Relaxed point defects in WN2Be (P63mc)

Each is one defect in a periodic cell, named by the atoms that it adds and removes. Nearby atoms may have rearranged, and its site needn't be the most stable one. Unless it was free, the lattice is the bulk crystal's, which may come from another functional.

One N vacancy (Be24N47W24, charge -3), loosely relaxed in r2SCAN+rVV10:
95
Lattice="8.5331 4.9266 0 0 9.8531 0 0 0 10.0656" pbc="T T T"
Be 0.002 1.645 0.74
N 1.423 4.141 1.153
N 4.26 4.105 1.166
N 7.08 4.09 1.155
N 2.844 6.572 1.162
N 5.658 6.556 1.153
N 1.45 9.013 1.155
N 4.267 9.033 1.165
N 7.108 9.069 1.153
N 2.874 11.485 1.153
N 5.689 11.497 1.163
N 8.532 11.501 1.164
W 1.426 2.464 2.372
W -0.001 4.926 2.407
W 2.839 4.933 2.413
W 5.688 4.933 2.408
W 1.425 7.389 2.414
W 4.27 7.388 2.414
W 7.105 7.393 2.372
W 0.003 9.852 2.37
W 2.844 9.858 2.408
W 5.689 9.854 2.415
W 4.268 12.309 2.413
W 7.111 12.319 2.413
N 0.003 1.642 3.793
N 1.42 4.14 3.849
N 4.261 4.101 3.82
N 7.081 4.093 3.847
N 0.003 6.578 3.822
N 2.847 6.569 3.818
N 5.662 6.55 3.846
N 1.457 9.017 3.848
N 4.274 9.029 3.821
N 7.115 9.067 3.845
N 2.876 11.474 3.85
N 5.693 11.496 3.817
Be 1.424 0.822 4.578
Be 0.004 3.282 4.577
Be 2.813 3.266 4.582
Be 5.69 3.296 4.587
Be 1.416 5.743 4.588
Be 4.273 5.743 4.587
Be 7.117 5.749 4.576
Be 2.845 8.221 4.589
Be 5.729 8.19 4.582
Be 0.002 8.252 4.582
Be 4.26 10.671 4.589
Be 7.119 10.674 4.588
N 1.417 0.825 6.204
N 2.83 3.279 6.202
N 4.252 5.747 6.193
N 1.425 5.762 6.194
N 7.113 5.754 6.2
N 2.852 8.205 6.196
N 5.701 8.205 6.202
N 8.531 8.208 6.201
N 4.279 10.673 6.195
N 7.106 10.688 6.194
N 5.677 13.13 6.193
N 8.532 13.156 6.202
W 4.256 2.459 7.438
W 2.831 4.927 7.438
W 5.673 4.923 7.428
W 1.42 7.399 7.437
W 4.271 7.386 7.437
W 2.855 9.852 7.432
W 5.695 9.853 7.438
W 8.531 9.869 7.429
W 7.105 12.329 7.437
W 1.405 2.459 7.47
W 8.526 4.947 7.468
W 7.121 7.385 7.471
N 5.668 3.281 8.838
N 4.249 5.74 8.838
N 7.047 5.716 8.814
N 1.416 5.768 8.839
N 2.855 8.208 8.837
N 8.529 8.282 8.814
N 1.471 10.646 8.818
N 4.276 10.668 8.838
N 7.11 10.694 8.837
N 2.836 3.285 8.854
N 5.689 8.211 8.852
N 8.529 13.148 8.854
Be 2.784 1.639 9.63
Be 1.378 4.062 9.631
Be 4.256 4.106 9.63
Be 7.128 4.169 9.633
Be 2.838 6.573 9.626
Be 5.737 6.562 9.629
Be 4.266 9.033 9.63
Be 7.143 8.993 9.63
Be 1.393 9.09 9.633
Be 5.685 11.501 9.626
Be 8.528 11.506 9.629

One N vacancy (Be24N47W24, charge +1), loosely relaxed in r2SCAN+rVV10:
95
Lattice="8.5331 4.9266 0 0 9.8531 0 0 0 10.0656" pbc="T T T"
N 2.833 1.648 1.175
N 1.416 4.097 1.175
N 4.258 4.104 1.18
N 7.114 4.116 1.175
N 2.841 6.569 1.178
N 5.695 6.574 1.172
N 8.53 6.572 1.166
N 1.411 9.04 1.175
N 4.269 9.032 1.179
N 7.11 9.026 1.173
N 5.687 11.5 1.178
N 8.531 11.504 1.179
W 0.001 0.023 2.423
W 1.405 2.453 2.423
W 4.263 2.462 2.418
W 0.001 4.926 2.407
W 2.839 4.927 2.417
W 5.691 4.931 2.406
W 1.422 7.394 2.418
W 4.271 7.387 2.417
W 7.125 7.383 2.418
W 2.845 9.855 2.407
W 5.693 9.854 2.417
W 7.111 12.321 2.416
N 1.411 4.102 3.826
N 4.264 4.103 3.821
N 7.11 4.119 3.825
N 0.003 6.575 3.821
N 2.847 6.569 3.821
N 5.7 6.561 3.825
N 1.428 9.047 3.825
N 4.273 9.03 3.819
N 7.125 9.029 3.824
N 2.836 11.486 3.825
N 5.691 11.497 3.821
Be 2.834 3.28 4.609
Be 6.877 5.614 4.649
Be 4.232 5.735 4.606
Be 1.429 5.787 4.606
Be 0 8.224 4.608
Be 2.875 8.187 4.606
Be 5.698 8.208 4.607
Be 4.304 10.665 4.606
Be 7.105 10.714 4.607
Be 5.661 13.116 4.606
Be -0.001 3.558 4.65
Be 1.659 10.539 4.65
N 1.408 0.83 6.201
N 0.001 3.272 6.201
N 2.843 3.286 6.207
N 5.689 3.287 6.206
N 4.265 5.748 6.206
N 1.422 5.75 6.206
N 7.125 5.755 6.199
N 0.001 8.215 6.206
N 2.845 8.212 6.206
N 5.689 8.212 6.207
N 4.267 10.677 6.206
N 7.111 10.678 6.206
W 1.421 2.466 7.445
W 4.265 2.465 7.448
W 2.841 4.929 7.447
W 5.686 4.929 7.449
W 8.53 4.929 7.444
W 1.419 7.392 7.448
W 4.265 7.392 7.448
W 7.108 7.392 7.444
W 2.844 9.856 7.45
W 5.687 9.856 7.446
W 8.531 9.858 7.449
W 7.109 12.32 7.448
N 7.107 5.75 8.85
N 8.53 8.214 8.849
N 1.419 0.823 8.851
N 2.84 3.286 8.855
N 5.686 3.288 8.856
N 1.418 5.749 8.857
N 4.264 5.749 8.856
N 2.841 8.214 8.856
N 5.686 8.214 8.854
N 4.263 10.676 8.857
N 7.109 10.677 8.856
N 8.53 13.142 8.855
Be 2.835 1.647 9.631
Be 1.417 4.103 9.631
Be 4.262 4.108 9.635
Be 7.11 4.113 9.632
Be 2.84 6.572 9.635
Be 5.689 6.571 9.63
Be 8.53 6.572 9.63
Be 1.415 9.039 9.632
Be 4.265 9.034 9.636
Be 7.111 9.032 9.63
Be 5.685 11.499 9.635
Be 8.529 11.499 9.635

One N vacancy (Be24N47W24, charge -1, atomic moments summing to 1.8 μB), loosely relaxed in r2SCAN+rVV10:
95
Lattice="8.5331 4.9266 0 0 9.8531 0 0 0 10.0656" pbc="T T T"
N 1.408 4.124 1.175
N 4.26 4.105 1.174
N 7.089 4.111 1.175
N 2.841 6.569 1.17
N 5.678 6.555 1.176
N 8.53 6.572 1.215
N 1.439 9.035 1.174
N 4.271 9.031 1.173
N 7.118 9.05 1.174
N 2.852 11.481 1.176
N 5.687 11.499 1.17
N 8.531 11.503 1.174
W 4.266 2.463 2.415
W 2.838 4.929 2.415
W 5.69 4.934 2.41
W 1.426 7.397 2.415
W 4.264 7.388 2.415
W 8.528 9.849 2.407
W 2.838 9.858 2.406
W 5.693 9.859 2.414
W 7.105 12.324 2.416
W 0.001 0 2.458
W 1.423 2.465 2.458
W 7.111 7.393 2.459
N 1.439 4.125 3.847
N 4.272 4.107 3.828
N 0.002 6.565 3.826
N 2.847 6.569 3.828
N 5.665 6.575 3.847
N 1.433 9.009 3.848
N 4.264 9.035 3.824
N 7.095 9.052 3.846
N 2.871 11.5 3.846
N 5.691 11.496 3.828
N 7.104 13.936 3.848
Be 2.846 3.284 4.599
Be 0.001 3.415 4.566
Be 4.261 5.747 4.598
Be 7 5.684 4.568
Be 1.427 5.753 4.597
Be 0.003 8.211 4.599
Be 2.85 8.207 4.597
Be 5.691 8.211 4.601
Be 1.536 10.611 4.566
Be 4.274 10.675 4.597
Be 7.11 10.682 4.597
Be 5.687 13.133 4.598
N 1.411 0.829 6.18
N 0 3.274 6.179
N 2.848 3.289 6.207
N 5.686 3.283 6.209
N 4.264 5.749 6.208
N 1.424 5.752 6.207
N 7.122 5.754 6.179
N 0 8.207 6.207
N 2.848 8.21 6.209
N 5.685 8.215 6.208
N 4.27 10.675 6.208
N 7.109 10.679 6.207
W 1.419 2.467 7.436
W 4.262 2.464 7.449
W 2.842 4.929 7.449
W 5.688 4.931 7.443
W 8.529 4.93 7.436
W 1.421 7.393 7.448
W 7.108 7.392 7.438
W 2.839 9.858 7.443
W 8.531 9.856 7.442
W 7.11 12.318 7.449
W 4.267 7.39 7.451
W 5.688 9.855 7.45
N 1.415 0.827 8.848
N 7.112 5.753 8.849
N 8.53 8.21 8.847
N 2.838 3.284 8.854
N 5.686 3.288 8.852
N 4.265 5.748 8.853
N 1.418 5.75 8.852
N 2.842 8.215 8.851
N 5.688 8.212 8.853
N 4.262 10.675 8.852
N 7.11 10.677 8.853
N 8.531 13.144 8.854
Be 2.833 1.646 9.647
Be 1.415 4.102 9.645
Be 4.264 4.109 9.641
Be 7.111 4.115 9.646
Be 2.84 6.572 9.638
Be 5.692 6.572 9.647
Be 1.415 9.041 9.645
Be 4.262 9.036 9.641
Be 7.11 9.03 9.645
Be 5.684 11.5 9.638
Be 8.529 11.497 9.642
Be 8.53 6.572 9.677

One N vacancy (Be24N47W24, charge -2, atomic moments summing to 0.9 μB), loosely relaxed in r2SCAN+rVV10:
95
Lattice="8.5331 4.9266 0 0 9.8531 0 0 0 10.0656" pbc="T T T"
N 1.421 4.14 1.165
N 4.264 4.101 1.167
N 7.083 4.091 1.166
N 0.003 6.575 1.167
N 2.849 6.579 1.166
N 5.686 6.556 1.184
N 8.527 6.573 1.238
N 1.441 9.038 1.172
N 4.263 9.035 1.177
N 7.122 9.043 1.184
N 2.852 11.477 1.171
N 5.683 11.488 1.166
W 0.013 4.923 2.409
W 2.849 4.939 2.411
W 5.699 4.919 2.409
W 1.427 7.397 2.408
W 4.27 7.389 2.416
W 2.812 9.873 2.402
W 5.691 9.852 2.416
W 4.264 12.31 2.409
W 7.103 12.308 2.411
W 1.419 2.504 2.469
W 8.497 4.914 2.472
W 7.121 7.385 2.497
N 4.277 4.111 3.829
N 0.002 6.56 3.828
N 2.85 6.576 3.829
N 4.251 9.043 3.826
N 5.687 11.489 3.83
N 2.873 1.67 3.856
N 1.457 4.153 3.854
N 5.663 6.581 3.864
N 1.413 8.997 3.856
N 7.089 9.05 3.864
N 7.089 13.908 3.854
Be 0.031 3.367 4.538
Be 7.057 5.683 4.539
Be 1.47 10.649 4.532
Be 2.855 3.285 4.594
Be 1.43 5.751 4.592
Be 4.279 5.751 4.591
Be 0.007 8.206 4.595
Be 2.838 8.217 4.589
Be 5.692 8.21 4.599
Be 4.26 10.68 4.589
Be 7.116 10.664 4.591
Be 5.691 13.132 4.592
N 1.409 0.83 6.17
N 0.004 3.276 6.174
N 2.849 3.29 6.208
N 5.686 3.283 6.208
N 4.265 5.749 6.208
N 1.424 5.754 6.208
N 7.122 5.751 6.174
N 2.848 8.211 6.207
N 5.684 8.215 6.211
N 4.269 10.674 6.206
N 7.109 10.678 6.208
N 8.532 13.133 6.208
W 1.416 2.463 7.435
W 4.264 2.463 7.447
W 2.843 4.931 7.448
W 5.69 4.931 7.442
W 8.531 4.934 7.435
W 1.422 7.394 7.447
W 7.115 7.389 7.436
W 2.835 9.86 7.439
W 8.53 9.853 7.441
W 7.108 12.317 7.448
W 4.264 7.392 7.451
W 5.687 9.856 7.451
N 1.411 0.828 8.849
N 2.838 3.286 8.849
N 5.684 3.285 8.849
N 1.419 5.753 8.849
N 2.842 8.217 8.849
N 8.531 8.208 8.85
N 4.26 10.675 8.849
N 8.53 13.144 8.849
N 4.266 5.75 8.853
N 7.113 5.752 8.85
N 5.689 8.212 8.853
N 7.109 10.675 8.853
Be 1.42 4.105 9.643
Be 4.265 4.11 9.641
Be 7.111 4.11 9.644
Be 2.84 6.575 9.64
Be 4.257 9.038 9.649
Be 5.681 11.498 9.64
Be 8.529 11.496 9.642
Be 2.83 1.647 9.651
Be 5.696 6.573 9.66
Be 8.528 6.573 9.701
Be 1.411 9.043 9.652
Be 7.111 9.026 9.66

One Be vacancy (Be23N48W24, charge -2), loosely relaxed in r2SCAN+rVV10:
95
Lattice="8.5331 4.9266 0 0 9.8531 0 0 0 10.0656" pbc="T T T"
N 2.837 1.64 1.176
N 1.418 4.1 1.178
N 4.266 4.106 1.175
N 7.111 4.11 1.179
N 2.843 6.568 1.169
N 5.694 6.566 1.177
N 8.531 6.567 1.216
N 1.419 9.035 1.178
N 4.263 9.032 1.176
N 7.114 9.028 1.177
N 5.686 11.494 1.171
N 8.532 11.491 1.176
W 0.005 0.021 2.421
W 1.404 2.447 2.421
W 4.265 2.463 2.414
W 0.002 4.918 2.42
W 2.848 4.924 2.414
W 5.692 4.927 2.42
W 1.423 7.385 2.414
W 4.27 7.386 2.415
W 7.135 7.377 2.421
W 5.692 9.848 2.414
W 2.84 9.855 2.42
W 7.115 12.312 2.414
N 1.427 4.102 3.831
N 4.27 4.102 3.826
N 0.004 6.565 3.825
N 2.848 6.565 3.821
N 5.692 6.566 3.831
N 1.426 9.027 3.83
N 4.271 9.028 3.824
N 7.114 9.029 3.831
N 2.849 11.492 3.832
N 5.691 11.491 3.82
N 7.114 13.954 3.83
N 0.004 1.638 3.865
Be 1.417 0.822 4.625
Be 0.002 3.276 4.626
Be 2.837 3.278 4.615
Be 1.426 5.745 4.604
Be 4.266 5.748 4.603
Be 7.117 5.748 4.625
Be 0 8.218 4.613
Be 2.845 8.207 4.603
Be 5.699 8.204 4.614
Be 4.269 10.674 4.604
Be 7.11 10.672 4.602
Be 5.691 13.133 4.603
N 1.419 0.819 6.223
N 0.001 3.281 6.224
N 2.83 3.274 6.217
N 4.252 5.747 6.199
N 7.112 5.747 6.223
N 1.429 5.76 6.2
N 0 8.225 6.215
N 2.852 8.198 6.199
N 5.702 8.201 6.216
N 4.282 10.671 6.2
N 7.104 10.687 6.198
N 5.681 13.122 6.199
W 5.673 4.918 7.434
W 2.855 9.847 7.435
W 8.528 9.868 7.434
W 1.406 2.453 7.486
W 4.255 2.456 7.453
W 2.832 4.922 7.452
W 8.527 4.939 7.485
W 1.424 7.403 7.452
W 4.272 7.383 7.452
W 7.124 7.382 7.484
W 5.703 9.849 7.453
W 7.109 12.326 7.452
N 7.023 5.698 8.796
N 8.531 8.309 8.796
N 1.503 10.624 8.796
N 2.836 3.281 8.871
N 5.673 3.278 8.855
N 4.252 5.737 8.854
N 1.417 5.764 8.853
N 2.858 8.205 8.854
N 5.692 8.207 8.869
N 4.276 10.664 8.855
N 7.111 10.69 8.856
N 8.531 13.143 8.871
Be 2.763 1.62 9.633
Be 1.362 4.045 9.634
Be 4.252 4.099 9.628
Be 7.125 4.183 9.635
Be 5.763 6.548 9.634
Be 2.84 6.57 9.625
Be 4.272 9.025 9.63
Be 7.166 8.972 9.634
Be 1.389 9.113 9.635
Be 5.686 11.494 9.626
Be 8.531 11.507 9.63

One W vacancy (Be24N48W23, charge -4), loosely relaxed in r2SCAN+rVV10:
95
Lattice="8.5331 4.9266 0 0 9.8531 0 0 0 10.0656" pbc="T T T"
N 2.821 1.632 1.161
N 1.425 4.127 1.18
N 4.248 4.097 1.174
N 7.041 4.069 1.203
N 2.858 6.563 1.176
N 5.71 6.558 1.166
N 8.531 6.647 1.202
N 1.485 8.996 1.202
N 4.28 9.026 1.178
N 7.11 9.055 1.174
N 5.672 11.485 1.178
N 8.532 11.523 1.163
W 1.382 2.442 2.402
W 4.245 2.455 2.42
W 2.848 4.931 2.426
W 5.724 4.904 2.401
W 1.419 7.44 2.403
W 4.284 7.381 2.418
W 7.149 7.374 2.401
W 2.799 9.835 2.401
W 5.688 9.852 2.427
W 8.532 9.879 2.418
W 7.109 12.364 2.403
N 2.854 1.649 3.837
N 1.428 4.128 3.836
N 4.251 4.096 3.84
N 0.001 6.562 3.835
N 2.861 6.558 3.839
N 5.683 6.575 3.829
N 4.286 9.027 3.839
N 7.113 9.055 3.841
N 5.673 11.483 3.837
N 0 1.733 3.889
N 7.032 4.064 3.889
N 1.495 8.991 3.888
Be 1.304 0.755 4.488
Be 7.229 5.682 4.488
Be 8.532 13.276 4.488
Be 0 3.256 4.591
Be 2.828 3.262 4.575
Be 5.715 3.303 4.593
Be 4.294 5.745 4.573
Be 1.416 5.775 4.574
Be 2.816 8.23 4.587
Be 5.708 8.195 4.574
Be 4.241 10.671 4.575
Be 7.124 10.704 4.576
N 1.419 0.82 6.184
N 0.003 3.305 6.215
N 2.84 3.286 6.203
N 5.675 3.276 6.216
N 4.272 5.746 6.203
N 7.116 5.748 6.185
N 1.426 5.753 6.203
N 0.001 8.219 6.183
N 2.859 8.205 6.213
N 5.696 8.211 6.203
N 4.266 10.672 6.204
N 7.109 10.682 6.204
W 1.416 2.461 7.444
W 2.844 4.929 7.446
W 5.694 4.925 7.445
W 8.532 4.929 7.437
W 1.422 7.398 7.443
W 4.271 7.39 7.45
W 7.117 7.39 7.445
W 2.839 9.852 7.444
W 5.688 9.854 7.446
W 8.532 9.865 7.45
W 7.112 12.327 7.445
W 4.255 2.461 7.45
N 2.85 8.209 8.849
N 1.415 0.819 8.852
N 0 3.296 8.852
N 2.836 3.286 8.853
N 5.681 3.281 8.851
N 4.269 5.746 8.851
N 7.116 5.746 8.854
N 1.424 5.755 8.853
N 0 8.221 8.853
N 5.693 8.211 8.852
N 4.262 10.671 8.852
N 7.107 10.683 8.852
Be 2.826 1.636 9.649
Be 8.53 11.515 9.649
Be 1.412 4.099 9.658
Be 4.271 4.107 9.655
Be 7.13 4.125 9.704
Be 8.528 6.54 9.703
Be 2.836 6.58 9.656
Be 5.697 6.565 9.652
Be 1.39 9.05 9.703
Be 4.253 9.035 9.657
Be 7.114 9.029 9.655
Be 5.69 11.508 9.657

One W vacancy (Be24N48W23, charge -3, atomic moments summing to 0.9 μB), loosely relaxed in r2SCAN+rVV10:
95
Lattice="8.5331 4.9266 0 0 9.8531 0 0 0 10.0656" pbc="T T T"
N 2.825 1.637 1.164
N 1.423 4.124 1.182
N 4.246 4.099 1.181
N 7.016 4.062 1.186
N 5.726 6.548 1.169
N 2.864 6.562 1.178
N 8.516 6.646 1.203
N 1.467 8.988 1.21
N 4.276 9.027 1.181
N 7.112 9.06 1.179
N 5.671 11.483 1.182
N 8.526 11.537 1.169
W 1.397 2.438 2.411
W 4.247 2.454 2.422
W 2.843 4.929 2.427
W 5.718 4.888 2.388
W 0.002 4.958 2.42
W 1.45 7.448 2.4
W 4.293 7.379 2.42
W 7.174 7.391 2.393
W 2.801 9.846 2.413
W 5.686 9.849 2.427
W 7.096 12.357 2.396
N 2.855 1.649 3.828
N 1.427 4.129 3.83
N 4.253 4.1 3.829
N 0.001 6.578 3.816
N 2.87 6.558 3.836
N 5.704 6.562 3.811
N 4.29 9.022 3.834
N 7.115 9.057 3.832
N 5.677 11.483 3.828
N 7.023 4.061 3.881
N 8.524 6.662 3.88
N 1.494 8.985 3.882
Be 1.303 0.754 4.498
Be 7.224 5.682 4.503
Be 8.53 13.277 4.503
Be 2.827 3.268 4.581
Be 5.713 3.302 4.601
Be 4.299 5.743 4.578
Be 1.416 5.779 4.579
Be 2.82 8.229 4.598
Be 5.713 8.192 4.578
Be 8.532 8.182 4.599
Be 4.245 10.668 4.583
Be 7.124 10.706 4.58
N 1.418 0.821 6.182
N 0.002 3.304 6.218
N 2.841 3.287 6.204
N 5.673 3.276 6.218
N 4.272 5.747 6.203
N 7.116 5.746 6.186
N 1.424 5.755 6.202
N -0.001 8.219 6.186
N 2.859 8.206 6.218
N 5.696 8.21 6.203
N 4.265 10.672 6.205
N 7.111 10.681 6.203
W 1.416 2.461 7.445
W 2.842 4.93 7.446
W 5.692 4.927 7.445
W 8.532 4.93 7.436
W 1.42 7.398 7.445
W 7.115 7.388 7.446
W 2.837 9.853 7.446
W 5.687 9.856 7.446
W 7.11 12.324 7.445
W 4.256 2.46 7.45
W -0.001 4.939 7.451
W 4.272 7.389 7.452
N 1.412 0.819 8.857
N 2.837 3.288 8.855
N 5.676 3.28 8.851
N 4.268 5.746 8.856
N 7.116 5.745 8.852
N 1.422 5.756 8.857
N 2.845 8.212 8.856
N 5.693 8.212 8.855
N 8.532 8.22 8.855
N 4.261 10.672 8.855
N 7.107 10.681 8.856
N 8.53 13.148 8.853
Be 2.827 1.637 9.645
Be 5.701 6.564 9.648
Be 8.53 11.518 9.648
Be 1.412 4.1 9.655
Be 4.269 4.106 9.651
Be 7.126 4.122 9.684
Be 8.526 6.54 9.694
Be 2.836 6.58 9.652
Be 4.253 9.036 9.654
Be 7.114 9.03 9.651
Be 1.384 9.051 9.696
Be 5.688 11.507 9.653

One W vacancy (Be24N48W23, charge -5, atomic moments summing to 0.8 μB), loosely relaxed in r2SCAN+rVV10:
95
Lattice="8.5331 4.9266 0 0 9.8531 0 0 0 10.0656" pbc="T T T"
N 2.829 1.637 1.163
N 1.424 4.123 1.172
N 4.252 4.1 1.171
N 7.049 4.072 1.192
N 2.855 6.564 1.172
N 5.703 6.562 1.164
N 8.532 6.642 1.192
N 1.481 8.999 1.192
N 4.278 9.028 1.172
N 7.11 9.05 1.171
N 5.675 11.488 1.172
N 8.531 11.515 1.163
W 1.388 2.433 2.406
W 4.258 2.46 2.416
W 0.001 4.94 2.416
W 2.848 4.931 2.424
W 5.735 4.913 2.404
W 1.411 7.44 2.406
W 4.278 7.386 2.416
W 7.146 7.359 2.405
W 2.797 9.841 2.405
W 5.689 9.852 2.424
W 7.121 12.364 2.406
N 2.869 1.656 3.845
N 1.43 4.125 3.843
N 4.254 4.099 3.844
N 0.002 6.545 3.844
N 2.858 6.558 3.845
N 5.668 6.583 3.84
N 4.286 9.03 3.845
N 7.112 9.049 3.844
N 5.677 11.483 3.843
N 0 1.722 3.905
N 7.043 4.068 3.906
N 1.489 8.995 3.906
Be 1.288 0.745 4.483
Be 7.247 5.671 4.485
Be 0.001 8.369 4.485
Be 0 3.248 4.585
Be 2.832 3.261 4.572
Be 5.722 3.305 4.586
Be 4.293 5.749 4.569
Be 1.413 5.772 4.57
Be 2.811 8.233 4.582
Be 5.703 8.193 4.57
Be 4.242 10.675 4.571
Be 7.127 10.7 4.57
N 1.419 0.822 6.182
N 0.001 3.307 6.212
N 2.838 3.287 6.204
N 5.673 3.277 6.213
N 4.271 5.744 6.202
N 7.115 5.747 6.186
N 1.426 5.756 6.203
N 2.862 8.204 6.211
N 5.696 8.212 6.204
N 4.263 10.67 6.203
N 7.108 10.681 6.202
N 8.532 13.145 6.184
W 0 0.006 7.435
W 1.411 2.462 7.444
W 4.258 2.46 7.448
W 2.843 4.931 7.447
W 5.691 4.925 7.444
W 1.422 7.403 7.442
W 4.27 7.387 7.448
W 7.118 7.389 7.444
W 2.832 9.85 7.443
W 5.687 9.858 7.447
W 8.531 9.867 7.448
W 7.107 12.323 7.443
N 5.675 3.279 8.845
N 2.852 8.208 8.844
N 8.532 8.229 8.845
N 1.414 0.821 8.854
N 2.836 3.286 8.852
N 4.27 5.746 8.852
N 7.114 5.747 8.851
N 1.421 5.758 8.852
N 5.693 8.211 8.85
N 4.258 10.671 8.852
N 7.107 10.683 8.853
N 8.53 13.147 8.852
Be 2.827 1.637 9.653
Be 1.411 4.095 9.656
Be 4.276 4.108 9.656
Be 7.153 4.136 9.712
Be 8.529 6.518 9.713
Be 2.831 6.585 9.657
Be 5.696 6.566 9.653
Be 4.247 9.038 9.657
Be 7.115 9.024 9.656
Be 1.37 9.063 9.713
Be 5.693 11.513 9.656
Be 8.53 11.515 9.653

One interstitial N atom (Be24N49W24, charge +1), loosely relaxed in r2SCAN+rVV10:
97
Lattice="8.5331 4.9266 0 0 9.8531 0 0 0 10.0656" pbc="T T T"
N 0.313 1.083 0.962
N 8.199 7.123 0.96
N 1.421 4.116 1.168
N 4.263 4.103 1.185
N 2.833 6.552 1.194
N 5.652 6.577 1.207
N 1.448 8.94 1.213
N 4.252 9.023 1.198
N 7.04 9.102 1.213
N 2.853 11.486 1.169
N 5.67 11.498 1.194
N 8.516 11.486 1.199
N 7.098 13.927 1.207
W 1.422 2.458 2.37
W 4.251 2.458 2.42
W 2.833 4.913 2.42
W 5.677 4.919 2.436
W 1.421 7.353 2.446
W 4.239 7.374 2.441
W 2.847 9.826 2.431
W 5.661 9.871 2.444
W 8.513 9.862 2.431
W 7.085 12.301 2.442
W 7.014 7.44 2.487
W 8.528 14.673 2.481
N 2.809 1.638 3.802
N 1.401 4.071 3.801
N 4.25 4.094 3.824
N 2.833 6.535 3.839
N 8.524 6.562 3.785
N 4.247 9.029 3.845
N 5.659 11.5 3.839
N 8.521 11.476 3.843
N 5.652 6.554 3.862
N 1.439 9 3.853
N 7.094 9.061 3.856
N 7.08 13.933 3.859
Be 1.416 0.829 4.603
Be 0.004 3.273 4.604
Be 2.834 3.28 4.608
Be 5.668 3.278 4.63
Be 4.249 5.739 4.63
Be 7.082 5.732 4.62
Be 1.418 5.752 4.622
Be 2.836 8.205 4.631
Be 5.647 8.218 4.64
Be 4.266 10.674 4.621
Be 7.098 10.674 4.632
Be 8.516 13.103 4.64
N 0.01 3.301 6.19
N 2.873 3.303 6.201
N 5.701 3.296 6.226
N 1.442 5.761 6.213
N 4.283 5.756 6.226
N 7.123 5.756 6.212
N 0.011 8.21 6.225
N 2.862 8.203 6.221
N 5.691 8.224 6.226
N 1.44 10.677 6.188
N 4.286 10.687 6.213
N 7.111 10.695 6.222
W 1.446 2.48 7.413
W 0.012 4.945 7.434
W 7.125 7.409 7.439
W 0.021 9.86 7.44
W 2.866 9.857 7.434
W 4.284 2.476 7.456
W 2.862 4.938 7.457
W 5.705 4.937 7.464
W 1.436 7.4 7.461
W 4.281 7.397 7.467
W 5.702 9.863 7.463
W 7.122 12.33 7.467
N 0.033 3.339 8.781
N 1.485 10.678 8.78
N 2.854 3.29 8.854
N 5.702 3.295 8.875
N 1.432 5.758 8.862
N 4.281 5.755 8.875
N 7.13 5.759 8.854
N 0.016 8.228 8.873
N 2.858 8.221 8.87
N 5.71 8.219 8.873
N 4.279 10.68 8.862
N 7.125 10.683 8.87
Be 0.034 1.665 9.46
Be 1.431 4.128 9.613
Be 4.276 4.113 9.64
Be 0.005 6.569 9.647
Be 2.852 6.573 9.646
Be 5.694 6.588 9.65
Be 1.436 9.025 9.649
Be 4.268 9.04 9.647
Be 2.865 11.496 9.614
Be 5.695 11.503 9.645
Be 7.128 13.958 9.649
Be 7.11 9.051 9.65

One interstitial N atom (Be24N49W24, charge -1), loosely relaxed in r2SCAN+rVV10:
97
Lattice="8.5331 4.9266 0 0 9.8531 0 0 0 10.0656" pbc="T T T"
N 2.842 1.64 1.147
N 5.658 11.467 1.15
N 0.01 1.689 1.16
N 1.417 4.133 1.158
N 4.227 4.093 1.151
N 0.024 6.58 1.175
N 2.853 6.582 1.171
N 5.708 6.585 1.178
N 1.468 9.017 1.159
N 4.288 9.017 1.157
N 7.128 9.033 1.17
N 7.124 13.965 1.208
W 1.442 2.494 2.393
W 0.005 4.946 2.413
W 2.828 4.939 2.401
W 5.633 4.911 2.384
W 1.437 7.408 2.421
W 4.287 7.387 2.413
W 7.135 7.391 2.422
W 5.697 9.829 2.403
W 0.092 9.904 2.414
W 2.883 9.851 2.393
W 4.252 12.306 2.392
W 7.071 12.269 2.387
N 0.096 1.753 3.802
N 1.424 4.137 3.819
N 4.169 4.107 3.806
N 5.717 6.549 3.827
N 2.861 6.576 3.824
N 4.299 9.015 3.82
N 7.128 9.039 3.827
N 1.569 9.054 3.802
N 5.645 11.407 3.807
N 2.865 11.503 3.811
N 8.532 11.525 3.828
N 6.602 13.662 3.754
N 7.728 4.462 4.167
Be 1.47 0.85 4.588
Be 0.033 3.344 4.597
Be 2.818 3.307 4.588
Be 4.311 5.729 4.595
Be 1.433 5.776 4.597
Be 2.913 8.209 4.597
Be 5.719 8.208 4.599
Be 4.273 10.641 4.589
Be 7.118 10.722 4.596
Be 5.497 3.177 4.664
Be 7.282 5.897 4.688
Be 0.22 8.291 4.691
N 1.422 0.821 6.203
N 0.007 3.3 6.211
N 2.851 3.286 6.201
N 5.686 3.284 6.241
N 4.288 5.748 6.209
N 1.439 5.76 6.209
N 2.861 8.209 6.211
N 5.708 8.219 6.21
N 4.272 10.681 6.201
N 7.122 10.694 6.211
N 7.12 5.797 6.272
N 0.05 8.196 6.274
W 1.428 2.473 7.445
W 2.856 4.928 7.448
W 2.856 9.857 7.445
W 5.694 9.865 7.448
W 0.009 0.01 7.476
W 4.265 2.467 7.46
W 0.017 4.945 7.451
W 5.7 4.938 7.466
W 1.447 7.386 7.478
W 4.287 7.397 7.451
W 7.12 7.413 7.477
W 7.124 12.326 7.466
N 4.267 10.675 8.85
N 1.43 0.828 8.857
N 0.014 3.306 8.856
N 2.842 3.288 8.85
N 5.692 3.289 8.871
N 1.441 5.749 8.862
N 4.278 5.753 8.861
N 7.117 5.759 8.886
N 0.012 8.215 8.884
N 2.868 8.216 8.856
N 5.698 8.229 8.861
N 7.119 10.686 8.859
Be 2.841 1.644 9.624
Be 0.007 1.66 9.641
Be 1.424 4.12 9.631
Be 4.263 4.107 9.629
Be 2.863 6.574 9.643
Be 1.438 9.035 9.64
Be 4.277 9.033 9.63
Be 7.122 9.052 9.642
Be 5.685 11.496 9.628
Be 7.124 4.115 9.68
Be 0.012 6.582 9.651
Be 5.703 6.578 9.653
